Relaxed structures from a DFT study of these cases:
- HfCl4 adsorbed on amorphous Si3N4 with 4.3 F and 4.3 NH per nm²
- the reaction F* + HfCl4 → Cl* + HfFCl3 on amorphous Si3N4 with 4.3 F and 4.3 NH per nm²
- the reaction N-H* + HfCl4 → N-HfCl3* + HCl on amorphous Si3N4 with 4.3 F and 4.3 NH per nm²
- the reaction HfCl4 → HfCl3* + Cl* (opening one of the surface's Si-N bonds) on amorphous Si3N4 with 4.3 F and 4.3 NH per nm²

They can include metastable forms and reference structures, such as a clean host or a free molecule. Learned potentials proposed many of the starting structures, and made any amorphous part.

A slab (Cl4F5H18HfN41Si31), relaxed in r2SCAN+rVV10 with the first 39 atoms held:
100
Lattice="10.7284 0 0 0.5929 10.8538 0 0 0 27.5" pbc="T T F"
H 2.188 4.547 6
H 5.754 2.33 6.18
H 10.494 4.26 6.169
H 3.997 7.335 6.398
H 6.981 8.052 6.418
H 3.483 2.948 6.589
H 6.258 10.457 6.727
H 5.228 4.858 6.786
Si 1.007 4.578 6.898
H 1.956 8.568 7.009
H 10.335 1.802 7.178
N 3.734 6.919 7.282
Si 5.192 1.868 7.478
N 3.711 2.662 7.536
N 8.811 6.255 7.483
H 2.967 10.382 7.474
N 5.474 0.144 7.553
H 8.732 0.884 7.606
H 11.187 8.916 7.608
N 0.959 6.191 7.706
Si 7.428 7.49 7.714
N 8.138 0.096 7.828
Si 4.791 5.75 7.882
Si 2.231 7.385 7.867
N 10.335 8.554 8.019
N 1.193 3.546 8.276
Si 10.277 6.88 8.401
N 3.258 10.443 8.433
Si 10.619 2.415 8.501
N 6.178 6.616 8.522
Si 6.696 0.455 8.708
N 6.376 2.136 8.84
Si 2.89 3.427 8.774
Si 9.291 9.658 8.783
Si 8.696 4.95 8.914
N 7.897 8.588 8.904
N 9.094 3.269 8.985
N 3.942 4.813 9.137
N 2.371 7.853 9.543
Si 2.26 0.796 9.621
N 0.536 1.135 9.568
Si 3.485 9.263 9.637
Si 7.494 3.034 9.819
N 9.791 5.96 9.79
N 7.268 4.741 9.878
N 3.087 2.264 9.996
N 4.981 8.644 10.034
Si 6.642 8.918 10.04
Si 6.424 6.202 10.214
N 7.109 10.532 10.35
N 9.651 10.488 10.324
Si 3.932 5.092 10.826
N 3.404 10.557 10.819
Si 10.514 0.267 10.91
Si 1.963 7.056 11.093
N 7.059 7.584 11.077
N 5.01 6.294 11.237
N 2.301 5.333 11.267
N 7.783 2.458 11.421
Si 10.007 5.746 11.457
Si 8.424 10.309 11.529
Si 3.659 2.457 11.625
N 4.653 3.8 11.638
Si 4.694 7.943 11.642
N 11.102 7.047 11.725
N 0.931 9.703 11.701
N 10.497 4.114 11.832
N 3.021 7.988 12.136
N 4.738 1.264 12.211
Si 9.413 2.758 12.242
N 10.473 1.374 12.263
Si 1.432 4.246 12.339
Si 4.363 10.709 12.28
Si 10.627 8.536 12.427
N 8.961 8.844 12.398
Si 6.459 1.739 12.485
H 4.996 4.083 12.55
N 8.689 6.004 12.523
Si 7.913 7.499 12.526
N 2.209 2.713 12.551
N 5.247 9.272 12.631
N 7.325 0.345 12.879
Si 2.151 9.35 12.862
Si 1.268 1.419 13.215
N 2.904 10.844 13.325
H 8.72 5.466 13.381
H 5.541 9.138 13.591
F 6.31 2.759 13.692
F 8.967 3.046 13.737
H 7.599 0.049 13.807
F 1.42 4.966 13.763
F 7.006 7.552 13.832
N 0.928 8.57 13.908
H 1.227 7.612 14.11
F 0.838 1.858 14.665
Cl 9.908 10.811 15.478
Cl 9.87 6.885 15.758
Hf 11.036 8.883 16.184
Cl 2.647 8.824 16.418
Cl 10.535 9.05 18.445

A slab (Cl4F5H18HfN41Si31), relaxed in r2SCAN+rVV10 with the first 39 atoms held:
100
Lattice="10.7284 0 0 0.5929 10.8538 0 0 0 27.5" pbc="T T F"
H 2.188 4.547 6
H 5.754 2.33 6.18
H 10.494 4.26 6.169
H 3.997 7.335 6.398
H 6.981 8.052 6.418
H 3.483 2.948 6.589
H 6.258 10.457 6.727
H 5.228 4.858 6.786
Si 1.007 4.578 6.898
H 1.956 8.568 7.009
H 10.335 1.802 7.178
N 3.734 6.919 7.282
Si 5.192 1.868 7.478
N 3.711 2.662 7.536
N 8.811 6.255 7.483
H 2.967 10.382 7.474
N 5.474 0.144 7.553
H 8.732 0.884 7.606
H 11.187 8.916 7.608
N 0.959 6.191 7.706
Si 7.428 7.49 7.714
N 8.138 0.096 7.828
Si 4.791 5.75 7.882
Si 2.231 7.385 7.867
N 10.335 8.554 8.019
N 1.193 3.546 8.276
Si 10.277 6.88 8.401
N 3.258 10.443 8.433
Si 10.619 2.415 8.501
N 6.178 6.616 8.522
Si 6.696 0.455 8.708
N 6.376 2.136 8.84
Si 2.89 3.427 8.774
Si 9.291 9.658 8.783
Si 8.696 4.95 8.914
N 7.897 8.588 8.904
N 9.094 3.269 8.985
N 3.942 4.813 9.137
N 2.371 7.853 9.543
Si 2.261 0.801 9.618
N 0.535 1.131 9.562
Si 3.481 9.265 9.645
Si 7.495 3.034 9.818
N 9.801 5.959 9.791
N 7.267 4.74 9.874
N 3.074 2.276 10.013
N 4.982 8.655 10.036
Si 6.642 8.921 10.038
Si 6.428 6.205 10.215
N 9.65 10.486 10.326
N 7.113 10.532 10.352
Si 3.932 5.1 10.828
N 3.405 10.569 10.818
Si 10.522 0.251 10.905
Si 1.951 7.068 11.091
N 7.062 7.593 11.073
N 5.011 6.3 11.229
N 2.299 5.344 11.276
N 7.789 2.446 11.419
Si 9.995 5.75 11.459
Si 8.43 10.311 11.533
Si 3.655 2.468 11.644
Si 4.692 7.946 11.64
N 4.645 3.812 11.654
N 0.93 9.683 11.691
N 10.499 4.118 11.846
N 11.101 7.041 11.767
N 3.015 8.019 12.083
N 4.742 1.27 12.217
Si 9.417 2.748 12.244
N 10.485 1.367 12.254
Si 1.428 4.259 12.335
Si 4.372 10.712 12.273
N 8.961 8.845 12.425
Si 6.466 1.749 12.49
N 8.637 5.972 12.472
Si 7.907 7.492 12.526
Si 10.633 8.531 12.475
N 2.207 2.735 12.594
H 4.978 4.108 12.567
N 5.249 9.271 12.639
Si 2.168 9.351 12.845
N 7.375 0.379 12.892
Si 1.268 1.412 13.219
N 2.915 10.846 13.321
H 8.723 5.486 13.36
H 5.405 9.089 13.626
F 6.309 2.775 13.689
F 8.978 3.028 13.741
F 1.392 5.027 13.773
F 7.002 7.547 13.828
H 7.952 10.758 13.783
N 0.974 8.592 13.947
H 0.648 9.27 14.64
F 0.778 1.764 14.675
Cl 3.728 6.837 14.853
Cl 9.796 6.592 15.338
Hf 1.446 6.816 15.583
Cl 1.662 4.95 16.95
Cl 1.531 8.528 17.138

A slab (Cl4F5H18HfN41Si31), relaxed in r2SCAN+rVV10 with the first 39 atoms held:
100
Lattice="10.7284 0 0 0.5929 10.8538 0 0 0 27.5" pbc="T T F"
H 2.188 4.547 6
H 5.754 2.33 6.18
H 10.494 4.26 6.169
H 3.997 7.335 6.398
H 6.981 8.052 6.418
H 3.483 2.948 6.589
H 6.258 10.457 6.727
H 5.228 4.858 6.786
Si 1.007 4.578 6.898
H 1.956 8.568 7.009
H 10.335 1.802 7.178
N 3.734 6.919 7.282
Si 5.192 1.868 7.478
N 3.711 2.662 7.536
N 8.811 6.255 7.483
H 2.967 10.382 7.474
N 5.474 0.144 7.553
H 8.732 0.884 7.606
H 11.187 8.916 7.608
N 0.959 6.191 7.706
Si 7.428 7.49 7.714
N 8.138 0.096 7.828
Si 4.791 5.75 7.882
Si 2.231 7.385 7.867
N 10.335 8.554 8.019
N 1.193 3.546 8.276
Si 10.277 6.88 8.401
N 3.258 10.443 8.433
Si 10.619 2.415 8.501
N 6.178 6.616 8.522
Si 6.696 0.455 8.708
N 6.376 2.136 8.84
Si 2.89 3.427 8.774
Si 9.291 9.658 8.783
Si 8.696 4.95 8.914
N 7.897 8.588 8.904
N 9.094 3.269 8.985
N 3.942 4.813 9.137
N 2.371 7.853 9.543
Si 2.266 0.802 9.617
N 0.541 1.137 9.56
Si 3.481 9.264 9.639
Si 7.497 3.031 9.818
N 9.796 5.958 9.79
N 7.268 4.737 9.881
N 3.086 2.272 10.004
N 4.98 8.645 10.039
Si 6.638 8.918 10.035
Si 6.415 6.193 10.206
N 7.105 10.53 10.348
N 9.645 10.507 10.318
Si 3.923 5.099 10.829
N 3.422 10.568 10.808
Si 10.527 0.255 10.897
Si 1.953 7.074 11.112
N 7.07 7.57 11.054
N 5.006 6.3 11.23
N 2.296 5.344 11.286
N 7.789 2.446 11.42
Si 10.028 5.743 11.454
Si 8.424 10.335 11.521
Si 3.66 2.461 11.636
N 4.646 3.809 11.647
Si 4.674 7.946 11.644
N 0.958 9.679 11.628
N 11.092 7.057 11.746
N 10.504 4.105 11.828
N 3.018 8.002 12.148
N 4.75 1.269 12.216
Si 9.426 2.743 12.238
N 10.484 1.359 12.257
Si 4.374 10.71 12.264
Si 1.434 4.244 12.353
N 8.95 8.86 12.39
Si 6.465 1.753 12.493
N 8.703 6.001 12.521
Si 7.952 7.496 12.46
Si 10.638 8.568 12.451
N 2.212 2.71 12.574
H 4.972 4.106 12.563
N 5.273 9.271 12.62
N 7.378 0.386 12.895
Si 2.127 9.366 12.872
Si 1.275 1.4 13.217
N 2.932 10.843 13.315
H 8.71 5.452 13.373
H 5.46 9.157 13.612
F 6.31 2.783 13.694
F 8.98 3.048 13.733
F 1.394 4.94 13.787
F 7.033 7.522 13.821
H 7.958 10.754 13.78
N 0.857 8.788 13.888
H 0.955 8.111 14.632
F 0.798 1.78 14.672
Cl 4.675 5.892 14.771
Cl 8.471 5.986 15.99
Hf 6.347 6.94 16.012
Cl 6.184 9.276 16.054
Cl 5.677 6.445 18.151

A slab (Cl4F5H18HfN41Si31), relaxed in r2SCAN+rVV10 with the first 39 atoms held:
100
Lattice="10.7284 0 0 0.5929 10.8538 0 0 0 27.5" pbc="T T F"
H 2.188 4.547 6
H 5.754 2.33 6.18
H 10.494 4.26 6.169
H 3.997 7.335 6.398
H 6.981 8.052 6.418
H 3.483 2.948 6.589
H 6.258 10.457 6.727
H 5.228 4.858 6.786
Si 1.007 4.578 6.898
H 1.956 8.568 7.009
H 10.335 1.802 7.178
N 3.734 6.919 7.282
Si 5.192 1.868 7.478
N 3.711 2.662 7.536
N 8.811 6.255 7.483
H 2.967 10.382 7.474
N 5.474 0.144 7.553
H 8.732 0.884 7.606
H 11.187 8.916 7.608
N 0.959 6.191 7.706
Si 7.428 7.49 7.714
N 8.138 0.096 7.828
Si 4.791 5.75 7.882
Si 2.231 7.385 7.867
N 10.335 8.554 8.019
N 1.193 3.546 8.276
Si 10.277 6.88 8.401
N 3.258 10.443 8.433
Si 10.619 2.415 8.501
N 6.178 6.616 8.522
Si 6.696 0.455 8.708
N 6.376 2.136 8.84
Si 2.89 3.427 8.774
Si 9.291 9.658 8.783
Si 8.696 4.95 8.914
N 7.897 8.588 8.904
N 9.094 3.269 8.985
N 3.942 4.813 9.137
N 2.371 7.853 9.543
Si 2.26 0.796 9.621
N 0.536 1.135 9.568
Si 3.485 9.263 9.637
Si 7.494 3.034 9.819
N 9.792 5.96 9.79
N 7.268 4.741 9.878
N 3.087 2.264 9.996
N 4.981 8.644 10.035
Si 6.642 8.918 10.04
Si 6.424 6.201 10.214
N 7.109 10.531 10.349
N 9.65 10.488 10.324
Si 3.932 5.093 10.826
N 3.405 10.557 10.818
Si 10.514 0.267 10.91
Si 1.963 7.056 11.093
N 7.059 7.584 11.077
N 5.01 6.294 11.238
N 2.3 5.333 11.267
N 7.783 2.457 11.421
Si 10.007 5.746 11.457
Si 8.423 10.31 11.529
Si 3.658 2.457 11.625
N 4.652 3.8 11.638
Si 4.694 7.943 11.642
N 11.102 7.047 11.725
N 0.931 9.702 11.699
N 10.497 4.114 11.832
N 3.02 7.988 12.137
N 4.738 1.265 12.211
Si 9.414 2.757 12.242
N 10.473 1.374 12.264
Si 1.431 4.246 12.339
Si 4.363 10.709 12.279
Si 10.626 8.536 12.427
N 8.96 8.845 12.398
Si 6.458 1.739 12.485
H 4.997 4.082 12.55
N 8.689 6.004 12.523
Si 7.913 7.499 12.527
N 2.209 2.713 12.551
N 5.247 9.271 12.631
N 7.325 0.346 12.879
Si 2.15 9.35 12.861
Si 1.269 1.419 13.215
N 2.904 10.844 13.324
H 8.717 5.463 13.38
H 5.537 9.137 13.592
F 6.309 2.76 13.691
F 8.967 3.047 13.737
H 7.593 0.044 13.807
F 1.419 4.965 13.763
F 7.005 7.552 13.831
N 0.925 8.575 13.909
H 1.221 7.617 14.117
F 0.841 1.855 14.667
Cl 9.898 10.822 15.475
Cl 9.862 6.898 15.759
Hf 11.028 8.898 16.183
Cl 2.638 8.856 16.42
Cl 10.527 9.067 18.443

A slab (Cl4F5H18HfN41Si31), relaxed in r2SCAN+rVV10 with the first 39 atoms held:
100
Lattice="10.7284 0 0 0.5929 10.8538 0 0 0 27.5" pbc="T T F"
H 2.188 4.547 6
H 5.754 2.33 6.18
H 10.494 4.26 6.169
H 3.997 7.335 6.398
H 6.981 8.052 6.418
H 3.483 2.948 6.589
H 6.258 10.457 6.727
H 5.228 4.858 6.786
Si 1.007 4.578 6.898
H 1.956 8.568 7.009
H 10.335 1.802 7.178
N 3.734 6.919 7.282
Si 5.192 1.868 7.478
N 3.711 2.662 7.536
N 8.811 6.255 7.483
H 2.967 10.382 7.474
N 5.474 0.144 7.553
H 8.732 0.884 7.606
H 11.187 8.916 7.608
N 0.959 6.191 7.706
Si 7.428 7.49 7.714
N 8.138 0.096 7.828
Si 4.791 5.75 7.882
Si 2.231 7.385 7.867
N 10.335 8.554 8.019
N 1.193 3.546 8.276
Si 10.277 6.88 8.401
N 3.258 10.443 8.433
Si 10.619 2.415 8.501
N 6.178 6.616 8.522
Si 6.696 0.455 8.708
N 6.376 2.136 8.84
Si 2.89 3.427 8.774
Si 9.291 9.658 8.783
Si 8.696 4.95 8.914
N 7.897 8.588 8.904
N 9.094 3.269 8.985
N 3.942 4.813 9.137
N 2.371 7.853 9.543
Si 2.274 0.806 9.616
N 0.553 1.149 9.56
Si 3.468 9.269 9.656
Si 7.491 3.034 9.823
N 9.78 5.972 9.796
N 7.27 4.747 9.888
N 3.094 2.274 10.003
Si 6.629 8.929 10.017
N 4.978 8.67 10.054
Si 6.4 6.197 10.208
N 7.111 10.533 10.342
N 9.661 10.537 10.285
Si 3.916 5.074 10.828
N 3.412 10.578 10.82
Si 10.54 0.264 10.888
Si 1.98 7.079 11.117
N 6.972 7.616 11.13
N 4.978 6.292 11.174
N 2.299 5.343 11.294
N 7.772 2.448 11.423
Si 10.03 5.752 11.459
Si 8.454 10.342 11.479
Si 3.65 2.451 11.642
N 0.964 9.683 11.608
N 4.646 3.794 11.662
N 0.385 7.051 11.735
Si 4.717 7.927 11.657
N 10.49 4.112 11.826
N 3.041 8.048 12.129
N 4.729 1.238 12.218
Si 9.41 2.75 12.231
N 10.46 1.362 12.251
N 8.982 8.858 12.284
Si 4.304 10.716 12.317
Si 1.426 4.25 12.359
Si 10.65 8.564 12.41
Si 6.442 1.732 12.496
N 8.709 6.037 12.538
Si 7.968 7.532 12.479
N 2.194 2.71 12.566
H 4.941 4.112 12.584
N 5.184 9.234 12.816
H 6.154 9.557 12.832
N 7.321 0.322 12.852
Si 2.1 9.367 12.889
Si 1.239 1.419 13.223
N 2.282 0.007 13.326
H 8.628 5.424 13.34
F 6.313 2.741 13.705
F 8.962 3.049 13.725
F 1.367 4.939 13.789
H 8.095 10.841 13.788
F 7.19 7.753 13.897
N 0.814 8.79 13.867
Cl 4.699 6.219 14.293
H 0.906 8.148 14.641
F 0.753 1.818 14.666
Hf 5.322 8.355 15.218
Cl 6.262 10.538 15.452
Cl 3.225 8.842 16.063
Cl 6.471 7.462 17.013

A slab (Cl4F5H18HfN41Si31), relaxed in r2SCAN+rVV10 with the first 39 atoms held:
100
Lattice="10.7284 0 0 0.5929 10.8538 0 0 0 27.5" pbc="T T F"
H 2.188 4.547 6
H 5.754 2.33 6.18
H 10.494 4.26 6.169
H 3.997 7.335 6.398
H 6.981 8.052 6.418
H 3.483 2.948 6.589
H 6.258 10.457 6.727
H 5.228 4.858 6.786
Si 1.007 4.578 6.898
H 1.956 8.568 7.009
H 10.335 1.802 7.178
N 3.734 6.919 7.282
Si 5.192 1.868 7.478
N 3.711 2.662 7.536
N 8.811 6.255 7.483
H 2.967 10.382 7.474
N 5.474 0.144 7.553
H 8.732 0.884 7.606
H 11.187 8.916 7.608
N 0.959 6.191 7.706
Si 7.428 7.49 7.714
N 8.138 0.096 7.828
Si 4.791 5.75 7.882
Si 2.231 7.385 7.867
N 10.335 8.554 8.019
N 1.193 3.546 8.276
Si 10.277 6.88 8.401
N 3.258 10.443 8.433
Si 10.619 2.415 8.501
N 6.178 6.616 8.522
Si 6.696 0.455 8.708
N 6.376 2.136 8.84
Si 2.89 3.427 8.774
Si 9.291 9.658 8.783
Si 8.696 4.95 8.914
N 7.897 8.588 8.904
N 9.094 3.269 8.985
N 3.942 4.813 9.137
N 2.371 7.853 9.543
Si 2.269 0.799 9.615
N 0.545 1.14 9.56
Si 3.484 9.264 9.64
Si 7.494 3.034 9.817
N 9.795 5.964 9.796
N 7.268 4.739 9.879
N 3.091 2.268 9.997
N 4.98 8.645 10.04
Si 6.641 8.914 10.041
Si 6.419 6.2 10.213
N 7.104 10.53 10.347
N 9.642 10.516 10.311
Si 3.93 5.097 10.828
N 3.428 10.57 10.81
Si 10.529 0.246 10.887
Si 1.947 7.088 11.113
N 7.06 7.576 11.069
N 5.002 6.3 11.228
N 2.295 5.346 11.284
N 7.788 2.449 11.419
Si 10.004 5.763 11.466
Si 8.425 10.328 11.517
Si 3.677 2.453 11.62
N 4.654 3.805 11.639
Si 4.681 7.944 11.648
N 0.966 9.66 11.592
N 10.49 4.109 11.821
N 11.097 7.051 11.779
N 3.017 8.007 12.148
N 4.757 1.267 12.217
N 10.484 1.354 12.249
Si 9.414 2.732 12.235
Si 1.425 4.204 12.255
Si 4.38 10.709 12.267
N 8.948 8.859 12.37
Si 6.47 1.753 12.496
N 2.211 2.705 12.542
N 8.68 6.006 12.525
Si 7.913 7.507 12.514
Si 10.627 8.581 12.45
H 4.944 4.106 12.567
N 5.266 9.27 12.631
N 7.385 0.387 12.89
Si 2.127 9.383 12.859
Si 1.271 1.399 13.204
N 2.338 0.003 13.309
H 8.709 5.472 13.387
H 5.475 9.111 13.61
F 6.315 2.777 13.697
F 8.991 3.037 13.734
F 1.371 4.858 13.791
F 7.039 7.574 13.843
H 8.002 10.768 13.781
N 0.841 8.87 13.873
Cl 4.079 5.633 14.54
F 0.812 1.828 14.653
H 0.815 8.433 14.78
Hf 2.015 5.727 15.727
Cl 10.417 6.227 15.662
Cl 2.582 7.662 16.871
Cl 2.171 3.989 17.202

A slab (Cl4F5H18HfN41Si31), relaxed in r2SCAN+rVV10 with the first 39 atoms held:
100
Lattice="10.7284 0 0 0.5929 10.8538 0 0 0 27.5" pbc="T T F"
H 2.188 4.547 6
H 5.754 2.33 6.18
H 10.494 4.26 6.169
H 3.997 7.335 6.398
H 6.981 8.052 6.418
H 3.483 2.948 6.589
H 6.258 10.457 6.727
H 5.228 4.858 6.786
Si 1.007 4.578 6.898
H 1.956 8.568 7.009
H 10.335 1.802 7.178
N 3.734 6.919 7.282
Si 5.192 1.868 7.478
N 3.711 2.662 7.536
N 8.811 6.255 7.483
H 2.967 10.382 7.474
N 5.474 0.144 7.553
H 8.732 0.884 7.606
H 11.187 8.916 7.608
N 0.959 6.191 7.706
Si 7.428 7.49 7.714
N 8.138 0.096 7.828
Si 4.791 5.75 7.882
Si 2.231 7.385 7.867
N 10.335 8.554 8.019
N 1.193 3.546 8.276
Si 10.277 6.88 8.401
N 3.258 10.443 8.433
Si 10.619 2.415 8.501
N 6.178 6.616 8.522
Si 6.696 0.455 8.708
N 6.376 2.136 8.84
Si 2.89 3.427 8.774
Si 9.291 9.658 8.783
Si 8.696 4.95 8.914
N 7.897 8.588 8.904
N 9.094 3.269 8.985
N 3.942 4.813 9.137
N 2.371 7.853 9.543
Si 2.23 0.806 9.61
N 0.518 1.109 9.596
Si 3.459 9.269 9.639
Si 7.501 3.032 9.806
N 9.794 5.972 9.794
N 7.263 4.735 9.871
N 3.073 2.267 10
N 4.973 8.699 10.027
Si 6.64 8.919 10.026
Si 6.401 6.185 10.2
N 7.147 10.531 10.326
N 9.738 10.396 10.369
Si 3.893 5.123 10.82
N 3.312 10.56 10.833
Si 10.568 0.184 11.035
N 7.009 7.57 11.047
Si 1.933 7.111 11.121
N 4.981 6.313 11.205
N 2.269 5.385 11.265
N 7.822 2.44 11.394
Si 9.996 5.774 11.464
Si 8.431 10.313 11.516
Si 3.666 2.49 11.62
N 4.628 3.847 11.64
Si 4.696 7.957 11.622
N 10.496 4.143 11.83
N 11.075 7.097 11.772
N 4.796 1.291 12.108
N 3.024 8.021 12.11
Si 9.437 2.774 12.217
N 0.868 9.692 12.204
Si 4.425 10.745 12.19
N 10.522 1.412 12.26
Si 1.424 4.298 12.344
N 8.831 8.838 12.336
Si 6.499 1.764 12.463
N 8.646 6.002 12.495
Si 7.829 7.479 12.505
N 2.214 2.775 12.555
H 4.961 4.125 12.558
Si 10.467 8.47 12.616
N 5.269 9.298 12.593
N 7.403 0.399 12.88
Si 2.329 9.328 13.091
Si 1.308 1.467 13.182
N 2.463 0.118 13.312
H 8.671 5.46 13.351
F 6.326 2.825 13.624
H 5.501 9.173 13.578
F 8.991 3.049 13.717
F 1.395 4.987 13.777
F 6.909 7.472 13.799
H 7.926 10.753 13.756
Cl 10.379 7.965 14.623
F 0.845 1.617 14.698
N 2.451 9.039 14.734
H 2.202 8.168 15.181
Cl 3.829 1.94 15.473
Hf 3.445 10.618 15.649
Cl 5.464 9.486 16.026
Cl 2.262 10.69 17.636

A slab (Cl3F5H17HfN41Si31), relaxed in r2SCAN+rVV10 with the first 39 atoms held:
98
Lattice="10.7284 0 0 0.5929 10.8538 0 0 0 27.5" pbc="T T F"
H 2.188 4.547 6
H 5.754 2.33 6.18
H 10.494 4.26 6.169
H 3.997 7.335 6.398
H 6.981 8.052 6.418
H 3.483 2.948 6.589
H 6.258 10.457 6.727
H 5.228 4.858 6.786
Si 1.007 4.578 6.898
H 1.956 8.568 7.009
H 10.335 1.802 7.178
N 3.734 6.919 7.282
Si 5.192 1.868 7.478
N 3.711 2.662 7.536
N 8.811 6.255 7.483
H 2.967 10.382 7.474
N 5.474 0.144 7.553
H 8.732 0.884 7.606
H 11.187 8.916 7.608
N 0.959 6.191 7.706
Si 7.428 7.49 7.714
N 8.138 0.096 7.828
Si 4.791 5.75 7.882
Si 2.231 7.385 7.867
N 10.335 8.554 8.019
N 1.193 3.546 8.276
Si 10.277 6.88 8.401
N 3.258 10.443 8.433
Si 10.619 2.415 8.501
N 6.178 6.616 8.522
Si 6.696 0.455 8.708
N 6.376 2.136 8.84
Si 2.89 3.427 8.774
Si 9.291 9.658 8.783
Si 8.696 4.95 8.914
N 7.897 8.588 8.904
N 9.094 3.269 8.985
N 3.942 4.813 9.137
N 2.371 7.853 9.543
Si 2.268 0.8 9.617
N 0.544 1.14 9.557
Si 3.483 9.262 9.638
Si 7.495 3.033 9.818
N 9.793 5.959 9.792
N 7.268 4.739 9.881
N 3.086 2.27 10.004
N 4.981 8.643 10.036
Si 6.642 8.916 10.04
Si 6.422 6.199 10.214
N 7.103 10.531 10.349
N 9.64 10.517 10.313
Si 3.925 5.095 10.828
N 3.422 10.565 10.812
Si 10.522 0.262 10.885
Si 1.955 7.064 11.101
N 7.063 7.579 11.072
N 5.008 6.294 11.237
N 2.294 5.336 11.276
N 7.783 2.448 11.421
Si 10.01 5.751 11.461
Si 8.424 10.334 11.52
Si 3.654 2.456 11.637
N 4.641 3.804 11.649
Si 4.685 7.943 11.64
N 0.958 9.677 11.594
N 11.095 7.057 11.737
N 10.494 4.111 11.835
N 3.019 7.995 12.135
N 4.742 1.267 12.225
Si 9.418 2.745 12.24
N 10.476 1.356 12.252
Si 1.428 4.244 12.346
Si 4.371 10.706 12.272
Si 10.635 8.57 12.417
N 8.958 8.865 12.384
Si 6.461 1.752 12.492
N 8.691 6.013 12.526
Si 7.921 7.51 12.514
N 2.202 2.707 12.57
H 4.98 4.095 12.56
N 5.261 9.268 12.63
Si 2.128 9.362 12.829
N 7.373 0.386 12.894
Si 1.262 1.399 13.213
N 2.912 10.835 13.314
H 8.716 5.474 13.383
H 5.469 9.108 13.609
F 6.304 2.781 13.693
F 8.976 3.034 13.738
F 1.412 4.949 13.778
F 7.038 7.575 13.841
H 7.973 10.762 13.781
N 0.878 8.727 13.878
F 0.786 1.773 14.669
Hf 0.943 7.978 15.703
Cl 9.925 6.45 15.845
Cl 3.106 7.157 15.932
Cl 0.595 9.737 17.168

A slab (Cl3F5H17HfN41Si31), relaxed in r2SCAN+rVV10 with the first 39 atoms held:
98
Lattice="10.7284 0 0 0.5929 10.8538 0 0 0 27.5" pbc="T T F"
H 2.188 4.547 6
H 5.754 2.33 6.18
H 10.494 4.26 6.169
H 3.997 7.335 6.398
H 6.981 8.052 6.418
H 3.483 2.948 6.589
H 6.258 10.457 6.727
H 5.228 4.858 6.786
Si 1.007 4.578 6.898
H 1.956 8.568 7.009
H 10.335 1.802 7.178
N 3.734 6.919 7.282
Si 5.192 1.868 7.478
N 3.711 2.662 7.536
N 8.811 6.255 7.483
H 2.967 10.382 7.474
N 5.474 0.144 7.553
H 8.732 0.884 7.606
H 11.187 8.916 7.608
N 0.959 6.191 7.706
Si 7.428 7.49 7.714
N 8.138 0.096 7.828
Si 4.791 5.75 7.882
Si 2.231 7.385 7.867
N 10.335 8.554 8.019
N 1.193 3.546 8.276
Si 10.277 6.88 8.401
N 3.258 10.443 8.433
Si 10.619 2.415 8.501
N 6.178 6.616 8.522
Si 6.696 0.455 8.708
N 6.376 2.136 8.84
Si 2.89 3.427 8.774
Si 9.291 9.658 8.783
Si 8.696 4.95 8.914
N 7.897 8.588 8.904
N 9.094 3.269 8.985
N 3.942 4.813 9.137
N 2.371 7.853 9.543
Si 2.27 0.799 9.617
N 0.544 1.14 9.556
Si 3.485 9.262 9.636
Si 7.494 3.034 9.818
N 9.793 5.96 9.793
N 7.267 4.74 9.879
N 3.086 2.27 10.003
N 4.98 8.638 10.032
Si 6.64 8.916 10.04
Si 6.421 6.199 10.213
N 7.102 10.532 10.35
N 9.639 10.512 10.313
Si 3.926 5.093 10.828
N 3.429 10.565 10.81
Si 10.522 0.259 10.879
Si 1.96 7.06 11.102
N 7.062 7.579 11.072
N 5.008 6.292 11.239
N 2.296 5.333 11.277
N 7.782 2.455 11.422
Si 10.013 5.748 11.461
Si 8.421 10.328 11.522
Si 3.655 2.455 11.636
N 4.643 3.802 11.647
Si 4.687 7.942 11.641
N 0.97 9.672 11.575
N 11.101 7.053 11.737
N 10.495 4.107 11.834
N 3.02 7.991 12.143
N 4.744 1.268 12.224
N 10.473 1.349 12.25
Si 9.417 2.743 12.236
Si 1.428 4.241 12.35
Si 4.375 10.706 12.271
Si 10.638 8.57 12.39
N 8.963 8.859 12.375
Si 6.463 1.747 12.493
N 8.694 6.011 12.527
Si 7.923 7.508 12.512
N 2.202 2.703 12.567
H 4.988 4.09 12.556
N 5.261 9.269 12.622
Si 2.129 9.362 12.828
N 7.351 0.365 12.888
Si 1.262 1.395 13.207
N 2.912 10.834 13.309
H 8.722 5.475 13.386
H 5.551 9.133 13.582
F 6.313 2.772 13.698
F 8.979 3.021 13.738
H 7.538 0.002 13.812
F 1.41 4.935 13.782
F 7.039 7.578 13.837
N 0.86 8.764 13.87
F 0.785 1.752 14.669
Hf 10.979 8.675 15.736
Cl 9.832 6.663 15.911
Cl 9.453 10.421 16.022
Cl 2.111 8.847 17.1
